W3Te4 (R-3)

The starting structure is a guess, made by putting other elements into another crystal's structure, and relaxing or resizing it with learned potentials.

Method
r2SCAN: meta-GGA DFT (our DFT code), gave the structure
PBEsol: plane-wave DFT (our DFT code), relaxed for itself
PET-OMat-S: machine-learned potential, relaxed for itself

Computing times, on virtual CPUs of a shared AMD EPYC server
Method | k-points | One run
r2SCAN (our DFT code) | 4×4×4 | 68 s on 1 CPU
r2SCAN (VASP) | 4×4×4 | not given
PBEsol (our DFT code) | 4×4×4 | 35 s on 1 CPU
r2SCAN+rVV10 (VASP) | 4×4×4 | not given
HSE06 (our DFT code) | 2×2×2 | 58 s on 1 CPU
PET-OMat-S | n/a | under 1 s on 1 CPU
One run is the wall time to compute the 14-atom cell from scratch, at fixed geometry with those k-points, plus any analysis of its bands, orbitals and charges, which differs between methods. Semilocal runs correct the energies, forces and stresses of HSE06 (our DFT code) for a coarse k-mesh, and a single run's time leaves them out.

Structure
The crystal is trigonal (R-3). Its primitive cell in POSCAR format:
W3Te4
1.0
5.2073 3.0064 3.9584
-5.2073 3.0064 3.9584
0 -6.0128 3.9584
Te W
8 6
Direct
0.2124 0.2124 0.2124
0.7876 0.7876 0.7876
0.2627 0.616 0.8841
0.7373 0.384 0.1159
0.8841 0.2627 0.616
0.1159 0.7373 0.384
0.616 0.8841 0.2627
0.384 0.1159 0.7373
0.4171 0.546 0.2509
0.5829 0.454 0.7491
0.2509 0.4171 0.546
0.7491 0.5829 0.454
0.546 0.2509 0.4171
0.454 0.7491 0.5829

Stability
At 0 K, PBEsol finds no imaginary vibration at the zone centre.

Properties
Formation energy (eV/atom): r2SCAN gives −0.072, PBEsol gives −0.044, PET-OMat-S gives −0.059
Volume per atom (Å³): r2SCAN gives 26.56, PBEsol gives 24.91, PET-OMat-S gives 26.29
Bulk modulus (GPa): PBEsol gives 44, PET-OMat-S gives 43
Shear modulus (GPa): PBEsol gives 19, PET-OMat-S gives 18
Debye temperature from elasticity (K): PBEsol gives 156, PET-OMat-S gives 152
Highest TO phonon at Γ (cm⁻¹): PBEsol gives 220, PET-OMat-S gives 209

It has no band gap in r2SCAN. It has none in HSE06 either.